Relaxed structures from a DFT study of HfCp2Me2 adsorbed on TiN(111), with a full layer of O in the places of the next N

They can include metastable forms and reference structures, such as a clean host or a free molecule. Learned potentials proposed many of the starting structures, and made any amorphous part.

A slab (C12H16HfN36O24Ti48), relaxed in r2SCAN+rVV10 with the first 48 atoms held:
137
Lattice="10.3475 0 0 -5.1737 8.9612 0 0 0 30" pbc="T T F"
O 1.725 0 5
O 6.898 0 5
O -0.862 1.494 5
O 4.311 1.494 5
O 1.725 2.987 5
O 6.898 2.987 5
O -0.862 4.481 5
O 4.311 4.481 5
O -3.449 5.974 5
O 1.725 5.974 5
O -0.862 7.468 5
O 4.311 7.468 5
Ti 3.449 0 5.95
Ti 8.623 0 5.95
Ti 0.862 1.494 5.95
Ti 6.036 1.494 5.95
Ti -1.725 2.987 5.95
Ti 3.449 2.987 5.95
Ti 0.862 4.481 5.95
Ti 6.036 4.481 5.95
Ti -1.725 5.974 5.95
Ti 3.449 5.974 5.95
Ti -4.311 7.468 5.95
Ti 0.862 7.468 5.95
N 0 0 7.17
N 5.174 0 7.17
N 2.587 1.494 7.17
N 7.761 1.494 7.17
N 0 2.987 7.17
N 5.174 2.987 7.17
N -2.587 4.481 7.17
N 2.587 4.481 7.17
N 0 5.974 7.17
N 5.174 5.974 7.17
N -2.587 7.468 7.17
N 2.587 7.468 7.17
Ti 1.725 0 8.389
Ti 6.898 0 8.389
Ti -0.862 1.494 8.389
Ti 4.311 1.494 8.389
Ti 1.725 2.987 8.389
Ti 6.898 2.987 8.389
Ti -0.862 4.481 8.389
Ti 4.311 4.481 8.389
Ti -3.449 5.974 8.389
Ti 1.725 5.974 8.389
Ti -0.862 7.468 8.389
Ti 4.311 7.468 8.389
N 3.446 0.007 9.612
N 8.629 0.004 9.615
N 0.861 1.498 9.607
N 6.023 1.494 9.596
N -1.718 2.988 9.616
N 3.444 2.984 9.616
N 0.861 4.474 9.617
N 6.039 4.482 9.616
N -1.716 5.961 9.595
N 3.456 5.987 9.595
N -4.313 7.475 9.612
N 0.863 7.468 9.617
Ti 5.165 0.018 10.831
Ti 7.721 1.498 10.789
Ti 5.163 2.972 10.821
Ti -2.564 4.482 10.839
Ti 2.606 4.519 10.787
Ti -0.01 5.956 10.831
Ti 5.165 5.995 10.825
Ti -2.566 7.433 10.781
Ti 2.61 7.471 10.825
Ti 0.027 0.047 10.878
Ti 2.537 1.497 10.872
Ti 0.025 2.949 10.885
N 9.44 1.499 12.029
N 1.747 3.029 12.03
N -3.424 8.924 12.016
N 6.89 0.007 12.056
N 4.32 1.497 12.051
N 6.892 2.984 12.063
N -0.862 4.485 12.065
N 4.311 4.494 12.053
N -3.44 5.97 12.053
N 1.734 5.978 12.059
N -0.86 7.459 12.055
N 4.307 7.465 12.053
Ti 8.635 0.038 13.202
Ti -1.701 2.967 13.228
Ti 3.42 3.002 13.204
Ti 0.881 4.46 13.225
Ti -4.282 7.495 13.191
Ti -1.756 8.959 13.193
Ti 6.05 4.486 13.321
Ti -1.717 5.993 13.338
Ti 0.867 7.482 13.325
Ti 6.053 1.511 13.359
Ti 3.451 5.976 13.367
O 5.18 0.001 14.227
O 7.759 1.489 14.249
O 5.18 2.987 14.23
O -2.598 4.501 14.243
O 2.595 4.485 14.245
O -0.006 5.993 14.243
O 5.169 5.967 14.23
O 2.584 7.455 14.234
O -2.592 7.476 14.264
O 2.635 1.495 14.354
O -0.02 3.026 14.42
O 5.153 8.926 14.351
Ti 0.872 1.485 14.765
H 1.684 0.053 16.28
H 4.128 0.67 16.3
H 4.992 7.274 16.336
H -3.205 5.698 16.404
H -0.807 6.981 16.458
C 1.215 0.867 16.854
C 4.208 0.104 17.216
H 0.204 0.725 17.223
H 1.849 1.66 17.237
C 5.457 6.889 17.233
C 6.602 6.062 17.267
C -0.848 7.659 17.299
Hf -3.036 8.181 18.346
C 4.211 0.627 18.529
C 6.88 5.769 18.628
C 5.041 7.125 18.562
C -0.749 7.316 18.674
H 4.113 1.668 18.795
H 4.206 7.738 18.867
H -2.678 5.128 18.987
H -0.609 6.323 19.07
C 5.915 6.426 19.427
C -0.818 8.51 19.432
C 1.544 0.275 20.231
H 0.458 0.398 20.288
H 2.004 1.267 20.287
H 5.86 6.411 20.505
H -0.784 8.584 20.508
H -3.33 8.704 21.141

A slab (C12H16HfN36O24Ti48), relaxed in r2SCAN+rVV10 with the first 48 atoms held:
137
Lattice="10.3475 0 0 -5.1737 8.9612 0 0 0 30" pbc="T T F"
O 1.725 0 5
O 6.898 0 5
O -0.862 1.494 5
O 4.311 1.494 5
O 1.725 2.987 5
O 6.898 2.987 5
O -0.862 4.481 5
O 4.311 4.481 5
O -3.449 5.974 5
O 1.725 5.974 5
O -0.862 7.468 5
O 4.311 7.468 5
Ti 3.449 0 5.95
Ti 8.623 0 5.95
Ti 0.862 1.494 5.95
Ti 6.036 1.494 5.95
Ti -1.725 2.987 5.95
Ti 3.449 2.987 5.95
Ti 0.862 4.481 5.95
Ti 6.036 4.481 5.95
Ti -1.725 5.974 5.95
Ti 3.449 5.974 5.95
Ti -4.311 7.468 5.95
Ti 0.862 7.468 5.95
N 0 0 7.17
N 5.174 0 7.17
N 2.587 1.494 7.17
N 7.761 1.494 7.17
N 0 2.987 7.17
N 5.174 2.987 7.17
N -2.587 4.481 7.17
N 2.587 4.481 7.17
N 0 5.974 7.17
N 5.174 5.974 7.17
N -2.587 7.468 7.17
N 2.587 7.468 7.17
Ti 1.725 0 8.389
Ti 6.898 0 8.389
Ti -0.862 1.494 8.389
Ti 4.311 1.494 8.389
Ti 1.725 2.987 8.389
Ti 6.898 2.987 8.389
Ti -0.862 4.481 8.389
Ti 4.311 4.481 8.389
Ti -3.449 5.974 8.389
Ti 1.725 5.974 8.389
Ti -0.862 7.468 8.389
Ti 4.311 7.468 8.389
N 3.45 0.001 9.61
N 8.623 0.002 9.61
N 0.863 1.494 9.609
N 6.037 1.495 9.61
N -1.724 2.988 9.609
N 3.45 2.988 9.608
N 0.863 4.482 9.608
N 6.037 4.482 9.609
N -1.724 5.976 9.61
N 3.45 5.976 9.609
N -4.31 7.469 9.61
N 0.862 7.47 9.61
Ti 0.002 0.003 10.819
Ti 5.174 0.003 10.824
Ti 2.588 1.496 10.82
Ti 7.762 1.496 10.82
Ti 0.002 2.988 10.82
Ti 5.175 2.99 10.82
Ti -2.586 4.482 10.819
Ti 2.588 4.483 10.817
Ti 0.002 5.977 10.819
Ti 5.176 5.975 10.819
Ti -2.585 7.47 10.819
Ti 2.588 7.47 10.819
N 1.726 0.002 12.06
N 6.899 0.002 12.061
N -0.861 1.496 12.059
N 4.314 1.494 12.059
N 1.724 2.988 12.056
N 6.9 2.989 12.061
N -0.863 4.482 12.057
N 4.315 4.483 12.055
N -3.448 5.976 12.059
N 1.725 5.978 12.057
N -0.86 7.47 12.061
N 4.314 7.471 12.056
Ti 3.455 0.014 13.308
Ti 8.628 0.013 13.301
Ti 0.869 1.505 13.306
Ti 6.042 1.508 13.308
Ti -1.716 3 13.306
Ti 3.456 2.997 13.284
Ti 0.875 4.491 13.292
Ti 6.043 4.492 13.306
Ti -1.717 5.988 13.302
Ti 3.454 5.981 13.292
Ti -4.306 7.479 13.307
Ti 0.869 7.481 13.31
O 5.174 0.003 14.229
O 2.586 1.498 14.233
O 7.762 1.496 14.228
O 0.002 2.989 14.225
O 5.172 2.991 14.232
O -2.584 4.482 14.23
O 2.588 4.482 14.229
O -0.002 5.969 14.225
O 5.173 5.975 14.224
O -2.588 7.468 14.228
O 2.594 7.468 14.224
O -5.174 8.96 14.23
H 1.178 6.906 16.349
H 1.953 3.01 16.419
H 4.19 4.3 16.424
H 3.832 6.968 16.441
H -0.192 4.634 16.455
C 1.386 3.3 17.29
C 0.248 4.138 17.306
C 4.218 4.944 17.29
C 4.049 6.347 17.296
C 1.105 7.036 17.434
H 0.04 7.101 17.679
H 1.575 7.995 17.675
Hf 2.093 5.344 18.535
C 1.642 2.889 18.624
C -0.191 4.253 18.642
C 4.452 4.529 18.627
C 4.168 6.796 18.628
H 2.434 2.229 18.942
H 4.637 3.517 18.954
H -1.017 4.858 18.986
H 4.048 7.815 18.964
C 4.425 5.677 19.45
C 0.663 3.476 19.456
H 0.594 3.373 20.527
H 4.55 5.694 20.521
C 1.658 6.098 20.602
H 2.108 7.085 20.75
H 0.577 6.193 20.753
H 2.034 5.455 21.405

A slab (C12H16HfN36O24Ti48), relaxed in r2SCAN+rVV10 with the first 48 atoms held:
137
Lattice="10.3475 0 0 -5.1737 8.9612 0 0 0 30" pbc="T T F"
O 1.725 0 5
O 6.898 0 5
O -0.862 1.494 5
O 4.311 1.494 5
O 1.725 2.987 5
O 6.898 2.987 5
O -0.862 4.481 5
O 4.311 4.481 5
O -3.449 5.974 5
O 1.725 5.974 5
O -0.862 7.468 5
O 4.311 7.468 5
Ti 3.449 0 5.95
Ti 8.623 0 5.95
Ti 0.862 1.494 5.95
Ti 6.036 1.494 5.95
Ti -1.725 2.987 5.95
Ti 3.449 2.987 5.95
Ti 0.862 4.481 5.95
Ti 6.036 4.481 5.95
Ti -1.725 5.974 5.95
Ti 3.449 5.974 5.95
Ti -4.311 7.468 5.95
Ti 0.862 7.468 5.95
N 0 0 7.17
N 5.174 0 7.17
N 2.587 1.494 7.17
N 7.761 1.494 7.17
N 0 2.987 7.17
N 5.174 2.987 7.17
N -2.587 4.481 7.17
N 2.587 4.481 7.17
N 0 5.974 7.17
N 5.174 5.974 7.17
N -2.587 7.468 7.17
N 2.587 7.468 7.17
Ti 1.725 0 8.389
Ti 6.898 0 8.389
Ti -0.862 1.494 8.389
Ti 4.311 1.494 8.389
Ti 1.725 2.987 8.389
Ti 6.898 2.987 8.389
Ti -0.862 4.481 8.389
Ti 4.311 4.481 8.389
Ti -3.449 5.974 8.389
Ti 1.725 5.974 8.389
Ti -0.862 7.468 8.389
Ti 4.311 7.468 8.389
N 8.629 0 9.616
N 0.86 1.487 9.616
N 6.039 1.497 9.617
N -1.718 2.974 9.596
N 3.456 3.002 9.595
N 0.864 4.481 9.617
N 6.034 4.488 9.615
N -1.727 5.979 9.612
N 3.455 5.977 9.616
N 0.851 7.468 9.594
N 6.034 7.469 9.607
N -1.73 8.959 9.614
Ti 2.606 1.534 10.781
Ti 7.783 1.494 10.838
Ti -0.011 2.97 10.829
Ti 5.162 3.01 10.83
Ti -2.567 4.445 10.782
Ti 2.612 4.485 10.833
Ti -0.007 5.994 10.828
Ti 2.548 7.469 10.789
Ti -0.008 8.945 10.819
Ti 5.199 6.02 10.887
Ti -2.637 7.471 10.869
Ti -5.148 8.921 10.882
N 1.747 0.046 12.018
N -3.425 5.932 12.016
N -0.852 7.47 12.045
N 4.265 7.471 12.031
N -0.864 1.498 12.063
N 4.312 1.509 12.051
N 1.735 2.991 12.058
N 6.908 2.985 12.06
N -0.86 4.468 12.056
N 4.31 4.48 12.064
N 1.718 5.98 12.06
N 1.718 8.959 12.061
Ti 3.421 0.015 13.181
Ti 0.886 1.472 13.213
Ti 6.059 4.512 13.21
Ti -1.753 5.973 13.184
Ti 3.464 6.012 13.216
Ti 3.47 8.934 13.22
Ti 6.048 1.5 13.329
Ti 0.862 4.497 13.327
Ti 0.877 7.482 13.348
Ti -1.716 2.998 13.362
Ti 3.452 2.998 13.371
O 5.175 -0.001 14.234
O 2.595 1.491 14.248
O 7.752 1.504 14.235
O -0.004 3 14.234
O 5.165 2.971 14.236
O -2.584 4.486 14.248
O 2.576 4.467 14.239
O 0.003 5.979 14.237
O -2.556 7.47 14.317
O 2.578 7.467 14.257
O -0.013 0.028 14.403
O 5.161 5.95 14.397
Ti -4.303 7.469 14.809
H 3.3 0.79 16.299
H -1.957 5.027 16.3
H -2.808 7.389 16.381
H 0.446 6.039 16.836
H 0.476 8.589 16.766
C -3.719 7.434 16.99
H 6.113 6.515 17.248
H -4.15 8.4 17.232
C 3.724 0.598 17.277
C -1.549 5.19 17.29
C -0.205 8.943 17.526
C -0.276 5.726 17.576
C 3.143 0.938 18.521
C -2.186 4.888 18.517
Hf -1.889 7.386 18.497
H 7.169 4.477 18.631
H 2.181 1.408 18.663
C -0.008 8.915 18.933
C -0.119 5.744 18.988
H 0.864 8.537 19.443
C 4.038 0.554 19.545
H 0.759 6.068 19.525
C -1.299 5.215 19.567
H 6.552 6.572 20.397
C -3.123 7.436 20.365
H -3.733 8.345 20.393
H 3.88 0.678 20.605
H -1.494 5.101 20.621
H -2.545 7.417 21.295

A slab (C12H16HfN36O24Ti48), relaxed in rev-vdW-DF2 with the first 48 atoms held:
137
Lattice="10.362 0 0 -5.181 8.9737 0 0 0 30.042" pbc="T T F"
O 1.727 0 5.007
O 6.908 0 5.007
O -0.863 1.496 5.007
O 4.317 1.496 5.007
O 1.727 2.991 5.007
O 6.908 2.991 5.007
O -0.863 4.487 5.007
O 4.317 4.487 5.007
O -3.454 5.982 5.007
O 1.727 5.982 5.007
O -0.863 7.479 5.007
O 4.317 7.479 5.007
Ti 3.454 0 5.958
Ti 8.635 0 5.958
Ti 0.863 1.496 5.958
Ti 6.045 1.496 5.958
Ti -1.727 2.991 5.958
Ti 3.454 2.991 5.958
Ti 0.863 4.487 5.958
Ti 6.045 4.487 5.958
Ti -1.727 5.982 5.958
Ti 3.454 5.982 5.958
Ti -4.317 7.479 5.958
Ti 0.863 7.479 5.958
N 0 0 7.18
N 5.181 0 7.18
N 2.591 1.496 7.18
N 7.772 1.496 7.18
N 0 2.991 7.18
N 5.181 2.991 7.18
N -2.591 4.487 7.18
N 2.591 4.487 7.18
N 0 5.982 7.18
N 5.181 5.982 7.18
N -2.591 7.479 7.18
N 2.591 7.479 7.18
Ti 1.727 0 8.401
Ti 6.908 0 8.401
Ti -0.863 1.496 8.401
Ti 4.317 1.496 8.401
Ti 1.727 2.991 8.401
Ti 6.908 2.991 8.401
Ti -0.863 4.487 8.401
Ti 4.317 4.487 8.401
Ti -3.454 5.982 8.401
Ti 1.727 5.982 8.401
Ti -0.863 7.479 8.401
Ti 4.317 7.479 8.401
N 3.451 0.007 9.625
N 8.64 0.004 9.627
N 0.862 1.5 9.621
N 6.032 1.497 9.609
N -1.72 2.992 9.629
N 3.449 2.989 9.629
N 0.862 4.481 9.63
N 6.047 4.488 9.629
N -1.719 5.97 9.608
N 3.461 5.995 9.609
N -4.319 7.486 9.625
N 0.864 7.478 9.629
Ti 5.174 0.018 10.845
Ti 7.734 1.5 10.806
Ti 5.172 2.978 10.837
Ti 2.608 4.524 10.804
Ti -0.01 5.967 10.846
Ti 5.173 6.001 10.84
Ti -2.569 7.446 10.798
Ti 2.611 7.481 10.84
Ti 0.025 0.045 10.889
Ti 2.544 1.5 10.884
Ti 0.024 2.956 10.896
Ti -2.569 4.489 10.853
N 9.458 1.501 12.046
N 1.746 3.03 12.047
N -3.432 8.941 12.032
N 6.9 0.008 12.071
N 4.326 1.5 12.066
N 6.903 2.989 12.078
N -0.864 4.491 12.08
N 4.317 4.5 12.068
N -3.445 5.979 12.068
N 1.735 5.986 12.074
N -0.861 7.47 12.069
N 4.313 7.476 12.067
Ti 8.644 0.039 13.22
Ti -1.707 2.969 13.245
Ti 3.424 3.008 13.22
Ti 0.883 4.467 13.243
Ti -4.286 7.505 13.207
Ti -1.758 8.969 13.21
Ti 6.057 4.492 13.339
Ti 0.866 7.491 13.338
Ti 6.056 1.51 13.377
Ti -1.72 5.997 13.358
Ti 3.455 5.987 13.382
O 5.184 0.003 14.255
O 7.769 1.491 14.275
O 5.186 2.991 14.259
O -2.6 4.505 14.271
O 2.597 4.49 14.271
O -0.008 6.001 14.27
O 5.176 5.978 14.257
O -2.596 7.487 14.287
O 2.588 7.467 14.261
O 2.636 1.497 14.379
O -0.021 3.031 14.449
O 5.162 8.938 14.378
Ti 0.872 1.486 14.805
H 1.695 0.056 16.316
H 4.164 0.733 16.395
H 5.116 7.19 16.356
H -0.789 7.04 16.529
H -3.094 5.623 16.643
C 1.235 0.865 16.918
H 1.856 1.701 17.246
C 4.237 0.154 17.313
H 0.201 0.755 17.253
C 5.538 6.869 17.306
C -0.832 7.715 17.382
C 6.682 6.046 17.457
Hf -3.022 8.234 18.442
C 4.243 0.665 18.635
C 5.048 7.19 18.598
C -0.731 7.357 18.757
H 4.19 7.823 18.816
H 4.152 1.712 18.915
C 6.886 5.841 18.854
H -0.591 6.351 19.144
H -2.705 5.221 19.302
C -0.797 8.546 19.531
C 5.873 6.546 19.557
C 1.563 0.342 20.324
H 0.468 0.462 20.374
H 2.021 1.345 20.356
H 5.756 6.595 20.636
H -0.757 8.61 20.615
H -3.315 8.804 21.254

A slab (C12H16HfN36O24Ti48), relaxed in vdW-DF2 with the first 48 atoms held:
137
Lattice="10.6041 0 0 -5.3021 9.1834 0 0 0 30.744" pbc="T T F"
O 1.768 0 5.124
O 7.069 0 5.124
O -0.883 1.531 5.124
O 4.418 1.531 5.124
O 1.768 3.061 5.124
O 7.069 3.061 5.124
O -0.883 4.592 5.124
O 4.418 4.592 5.124
O -3.535 6.122 5.124
O 1.768 6.122 5.124
O -0.883 7.653 5.124
O 4.418 7.653 5.124
Ti 3.534 0 6.098
Ti 8.837 0 6.098
Ti 0.883 1.531 6.098
Ti 6.186 1.531 6.098
Ti -1.768 3.061 6.098
Ti 3.534 3.061 6.098
Ti 0.883 4.592 6.098
Ti 6.186 4.592 6.098
Ti -1.768 6.122 6.098
Ti 3.534 6.122 6.098
Ti -4.418 7.653 6.098
Ti 0.883 7.653 6.098
N 0 0 7.348
N 5.302 0 7.348
N 2.651 1.531 7.348
N 7.953 1.531 7.348
N 0 3.061 7.348
N 5.302 3.061 7.348
N -2.651 4.592 7.348
N 2.651 4.592 7.348
N 0 6.122 7.348
N 5.302 6.122 7.348
N -2.651 7.653 7.348
N 2.651 7.653 7.348
Ti 1.768 0 8.597
Ti 7.069 0 8.597
Ti -0.883 1.531 8.597
Ti 4.418 1.531 8.597
Ti 1.768 3.061 8.597
Ti 7.069 3.061 8.597
Ti -0.883 4.592 8.597
Ti 4.418 4.592 8.597
Ti -3.535 6.122 8.597
Ti 1.768 6.122 8.597
Ti -0.883 7.653 8.597
Ti 4.418 7.653 8.597
N 3.534 0.004 9.849
N 0.882 1.535 9.838
N 6.174 1.532 9.827
N -1.758 6.109 9.826
N 3.541 6.135 9.826
N -4.419 7.657 9.85
N 8.84 0.003 9.852
N -1.763 3.062 9.854
N 3.532 3.06 9.853
N 0.882 4.588 9.855
N 6.189 4.592 9.858
N 0.884 7.652 9.857
Ti 5.299 0.032 11.098
Ti 2.583 1.535 11.146
Ti 7.899 1.534 11.062
Ti 5.293 3.033 11.09
Ti -2.619 4.602 11.109
Ti 2.677 4.646 11.061
Ti -0.021 6.1 11.102
Ti 5.28 6.144 11.094
Ti -2.623 7.605 11.051
Ti 2.684 7.647 11.093
Ti 0.037 0.065 11.151
Ti 0.035 3.007 11.162
N 4.426 1.535 12.346
N 9.662 1.536 12.308
N 1.797 3.116 12.308
N 4.415 4.607 12.349
N -3.521 6.12 12.348
N 4.416 7.651 12.348
N -3.503 9.134 12.293
N 7.063 0.012 12.351
N 7.064 3.053 12.361
N -0.883 4.596 12.364
N 1.781 6.124 12.356
N -0.886 7.64 12.35
Ti 3.499 0.004 13.5
Ti 8.862 0.04 13.515
Ti -1.728 3.038 13.543
Ti 3.496 3.066 13.512
Ti 0.898 4.554 13.54
Ti -4.391 7.69 13.5
Ti 6.2 4.597 13.62
Ti 0.889 7.666 13.615
Ti 6.206 1.547 13.778
Ti -1.759 6.141 13.755
Ti 3.531 6.119 13.786
O 5.314 0.015 14.565
O 7.946 1.525 14.593
O 5.314 3.051 14.573
O -2.655 4.622 14.583
O 2.663 4.6 14.591
O -0.017 6.143 14.585
O 5.287 6.119 14.572
O 2.655 7.634 14.575
O -2.65 7.655 14.599
O 0.004 0.002 14.691
O 2.655 1.533 14.687
O 0.002 3.065 14.773
Ti 0.898 1.515 15.226
H 1.766 0.096 16.679
H 4.363 0.736 16.797
H 5.43 7.21 16.826
H -2.95 5.739 17.033
H -0.59 7.27 16.977
C 1.356 0.789 17.417
H 1.898 1.706 17.623
C 4.469 0.18 17.715
H 0.3 0.721 17.656
C 5.887 6.896 17.752
C -0.653 7.956 17.809
C -3.531 6.12 17.86
Hf -2.922 8.38 18.904
C 4.476 0.719 19.032
C 5.406 7.16 19.065
C -3.288 5.889 19.25
C -0.52 7.626 19.193
H 4.352 1.759 19.291
H 4.527 7.735 19.314
H -0.337 6.642 19.594
H -2.489 5.294 19.661
C -0.622 8.832 19.947
C 6.282 6.529 19.992
C 1.757 0.236 20.838
H 0.666 0.306 20.904
H 2.166 1.252 20.877
H -0.562 8.918 21.02
H 6.182 6.538 21.066
H -3.204 8.905 21.744

A slab (N36O24Ti48), relaxed in vdW-DF2 with the first 48 atoms held:
108
Lattice="10.6041 0 0 -5.3021 9.1834 0 0 0 30.744" pbc="T T F"
O 1.768 0 5.124
O 7.069 0 5.124
O -0.883 1.531 5.124
O 4.418 1.531 5.124
O 1.768 3.061 5.124
O 7.069 3.061 5.124
O -0.883 4.592 5.124
O 4.418 4.592 5.124
O -3.535 6.122 5.124
O 1.768 6.122 5.124
O -0.883 7.653 5.124
O 4.418 7.653 5.124
Ti 3.534 0 6.098
Ti 8.837 0 6.098
Ti 0.883 1.531 6.098
Ti 6.186 1.531 6.098
Ti -1.768 3.061 6.098
Ti 3.534 3.061 6.098
Ti 0.883 4.592 6.098
Ti 6.186 4.592 6.098
Ti -1.768 6.122 6.098
Ti 3.534 6.122 6.098
Ti -4.418 7.653 6.098
Ti 0.883 7.653 6.098
N 0 0 7.348
N 5.302 0 7.348
N 2.651 1.531 7.348
N 7.953 1.531 7.348
N 0 3.061 7.348
N 5.302 3.061 7.348
N -2.651 4.592 7.348
N 2.651 4.592 7.348
N 0 6.122 7.348
N 5.302 6.122 7.348
N -2.651 7.653 7.348
N 2.651 7.653 7.348
Ti 1.768 0 8.597
Ti 7.069 0 8.597
Ti -0.883 1.531 8.597
Ti 4.418 1.531 8.597
Ti 1.768 3.061 8.597
Ti 7.069 3.061 8.597
Ti -0.883 4.592 8.597
Ti 4.418 4.592 8.597
Ti -3.535 6.122 8.597
Ti 1.768 6.122 8.597
Ti -0.883 7.653 8.597
Ti 4.418 7.653 8.597
N 0.884 1.532 9.836
N 6.174 1.532 9.827
N -1.763 3.061 9.85
N -1.76 6.112 9.827
N 3.541 6.135 9.827
N 3.532 0.004 9.85
N 8.841 0.003 9.851
N 3.531 3.059 9.851
N 0.883 4.588 9.851
N 6.187 4.593 9.858
N -4.418 7.658 9.851
N 0.884 7.654 9.858
Ti 5.296 0.033 11.096
Ti 7.898 1.53 11.057
Ti 5.292 3.033 11.089
Ti -2.619 4.601 11.097
Ti 2.682 4.644 11.057
Ti -0.02 6.1 11.091
Ti 5.281 6.147 11.09
Ti -2.623 7.605 11.058
Ti 2.685 7.649 11.09
Ti 0.037 0.064 11.153
Ti 2.583 1.533 11.15
Ti 0.035 3.006 11.151
N 7.064 0.012 12.349
N 4.424 1.533 12.349
N 9.669 1.532 12.306
N 1.796 3.109 12.307
N 4.413 4.605 12.347
N -3.521 6.122 12.349
N 1.782 6.125 12.347
N -3.507 9.141 12.308
N 7.061 3.051 12.352
N -0.886 4.599 12.35
N -0.888 7.641 12.352
N 4.418 7.652 12.35
Ti 3.491 0.021 13.528
Ti 8.873 0.039 13.527
Ti -1.725 3.035 13.528
Ti 3.491 3.054 13.526
Ti 0.898 4.549 13.526
Ti -4.402 7.704 13.526
Ti 6.198 4.604 13.621
Ti 0.884 7.669 13.62
Ti 6.205 1.548 13.791
Ti -1.762 6.143 13.787
Ti 3.529 6.117 13.794
O 5.323 0.01 14.555
O 7.946 1.531 14.58
O 5.32 3.059 14.558
O -2.652 4.614 14.556
O 2.658 4.603 14.578
O -0.01 6.136 14.557
O 5.287 6.109 14.558
O -2.645 7.644 14.578
O 2.648 7.634 14.56
O 2.688 1.532 14.73
O -0.015 3.092 14.732
O 5.288 9.156 14.729
Ti 0.887 1.533 15.145
